Relaxed structures: F-43m GaSb(110) on Fm-3m K2Se(110)

3 cells of GaSb(110) on 2 of K2Se(110), with [1-1-2] along [001]; the film is strained by +2.1% and +2.1% in the plane and −0.9% along its normal. The learned potential PET-MAD placed the film on the substrate, for up to three pairs of terminations. DFT then relaxed up to 6 Å on each side of the interface, with the rest of the substrate held and the rest of the film rigid, and the same atoms of each slab alone.

The interface (33 Ga, 28 K, 33 Sb and 14 Se atoms), relaxed in r2SCAN+rVV10:
108
Lattice="0 7.6361 0 -10.7991 0 0 0 0 53.76" pbc="T T F"
K -8.104 1.771 6.85
K -2.705 1.771 6.85
K -8.104 5.866 6.846
K -2.704 5.866 6.846
Se -5.407 7.634 6.987
Se -0.007 7.634 6.987
Se -8.107 3.818 9.444
Se -2.707 3.818 9.444
K -5.404 1.921 9.559
K -0.004 1.921 9.559
K -5.403 5.715 9.563
K -0.004 5.715 9.563
Se -5.4 0 12.211
Se 0 0 12.211
K -8.099 1.909 12.211
K -2.7 1.909 12.211
K -8.099 5.727 12.211
K -2.7 5.727 12.211
K -5.4 1.909 14.91
K 0 1.909 14.91
Se -8.099 3.818 14.91
Se -2.7 3.818 14.91
K -5.4 5.727 14.91
K 0 5.727 14.91
Se -5.4 0 17.61
Se 0 0 17.61
K -8.099 1.909 17.61
K -2.7 1.909 17.61
K -8.099 5.727 17.61
K -2.7 5.727 17.61
K -5.495 5.462 20.079
Se -8.161 3.757 20.182
K -0.142 2.054 20.276
Se -2.722 3.841 20.297
K -5.261 1.794 20.401
K -10.675 5.768 20.413
K -8.082 1.258 22.132
K -2.524 6.087 22.623
Se -5.763 6.944 22.748
Se -0.07 0.595 23.181
K -8.141 4.993 23.358
K -2.822 2.3 23.561
Sb -0.211 4.396 25.089
Ga -10.071 1.823 25.205
Sb -7.32 2.108 25.188
Ga -6.117 7.369 25.215
Sb -3.516 7.195 25.522
Ga -2.601 4.83 26.058
Sb -7.333 5.817 27.2
Ga -10.043 5.682 27.293
Sb -0.064 0.607 27.434
Ga -6.565 3.263 27.415
Sb -3.854 3.126 27.54
Ga -2.691 0.713 27.683
Sb -0.104 4.468 29.52
Ga -6.484 7.028 29.472
Ga -9.996 1.936 29.559
Sb -7.336 1.949 29.571
Ga -2.796 4.519 29.586
Sb -3.782 7.01 29.638
Ga -2.822 0.682 31.694
Sb -0.135 0.664 31.694
Ga -6.421 3.228 31.694
Sb -3.735 3.209 31.694
Ga -10.021 5.773 31.694
Sb -7.334 5.755 31.694
Sb -7.334 1.937 33.833
Ga -10.021 1.955 33.833
Ga -2.822 4.5 33.833
Sb -0.135 4.482 33.833
Ga -6.421 7.046 33.833
Sb -3.735 7.027 33.833
Ga -2.822 0.682 35.973
Sb -0.135 0.664 35.973
Ga -6.421 3.228 35.973
Sb -3.735 3.209 35.973
Ga -10.021 5.773 35.973
Sb -7.334 5.755 35.973
Sb -7.334 1.937 38.113
Ga -10.021 1.955 38.112
Ga -2.822 4.5 38.112
Sb -0.135 4.482 38.113
Ga -6.421 7.046 38.112
Sb -3.735 7.027 38.113
Ga -2.822 0.682 40.252
Sb -0.135 0.664 40.252
Ga -6.421 3.228 40.252
Sb -3.735 3.209 40.252
Ga -10.021 5.773 40.252
Sb -7.334 5.755 40.252
Ga -10.011 1.963 42.383
Sb -7.319 1.953 42.406
Ga -2.812 4.508 42.383
Sb -0.12 4.499 42.406
Sb -3.72 7.044 42.406
Ga -6.412 7.053 42.383
Sb -0.144 0.646 44.512
Sb -3.744 3.191 44.512
Sb -7.343 5.737 44.512
Ga -2.832 0.664 44.611
Ga -6.432 3.209 44.611
Ga -10.031 5.755 44.611
Ga -9.76 2.326 46.149
Ga -2.56 4.871 46.149
Ga -6.16 7.416 46.149
Sb -7.225 2.093 46.902
Sb -0.025 4.638 46.902
Sb -3.625 7.183 46.902

The strained slab of F-43m GaSb(110) alone (33 Ga and 33 Sb atoms), relaxed in r2SCAN+rVV10:
66
Lattice="0 7.6361 0 -10.7991 0 0 0 0 35.84" pbc="T T F"
Sb -7.238 2.084 7.012
Sb -0.038 4.629 7.012
Sb -3.639 7.174 7.012
Ga -9.772 2.319 7.758
Ga -2.572 4.864 7.758
Ga -6.173 7.41 7.758
Ga -2.844 0.654 9.306
Ga -6.444 3.2 9.305
Ga -10.043 5.745 9.305
Sb -0.16 0.635 9.389
Sb -3.759 3.18 9.389
Sb -7.359 5.726 9.389
Ga -10.023 1.962 11.515
Sb -7.333 1.951 11.49
Ga -2.824 4.507 11.514
Sb -0.133 4.497 11.49
Sb -3.733 7.041 11.49
Ga -6.423 7.053 11.515
Ga -2.829 0.683 13.641
Sb -0.143 0.664 13.642
Ga -6.429 3.228 13.641
Sb -3.742 3.21 13.642
Ga -10.029 5.774 13.641
Sb -7.342 5.755 13.642
Sb -7.342 1.937 15.781
Ga -10.029 1.956 15.781
Ga -2.829 4.501 15.781
Sb -0.143 4.482 15.781
Ga -6.429 7.046 15.781
Sb -3.742 7.028 15.781
Ga -2.829 0.683 17.92
Sb -0.143 0.664 17.921
Ga -6.429 3.228 17.92
Sb -3.742 3.21 17.921
Ga -10.029 5.774 17.92
Sb -7.342 5.755 17.921
Sb -7.342 1.937 20.06
Ga -10.029 1.956 20.06
Ga -2.829 4.501 20.06
Sb -0.143 4.482 20.06
Ga -6.429 7.046 20.06
Sb -3.742 7.028 20.06
Ga -2.829 0.683 22.199
Sb -0.143 0.664 22.2
Ga -6.429 3.228 22.199
Sb -3.742 3.21 22.2
Ga -10.029 5.774 22.199
Sb -7.342 5.755 22.2
Ga -10.019 1.963 24.331
Ga -2.82 4.509 24.331
Ga -6.419 7.054 24.331
Sb -7.327 1.954 24.353
Sb -0.128 4.499 24.353
Sb -3.727 7.045 24.353
Sb -0.152 0.647 26.46
Sb -3.751 3.192 26.46
Sb -7.351 5.737 26.46
Ga -2.84 0.664 26.558
Ga -6.439 3.21 26.558
Ga -10.039 5.755 26.558
Ga -9.768 2.326 28.096
Ga -2.568 4.872 28.096
Ga -6.168 7.417 28.096
Sb -7.232 2.093 28.85
Sb -0.033 4.639 28.85
Sb -3.633 7.184 28.85
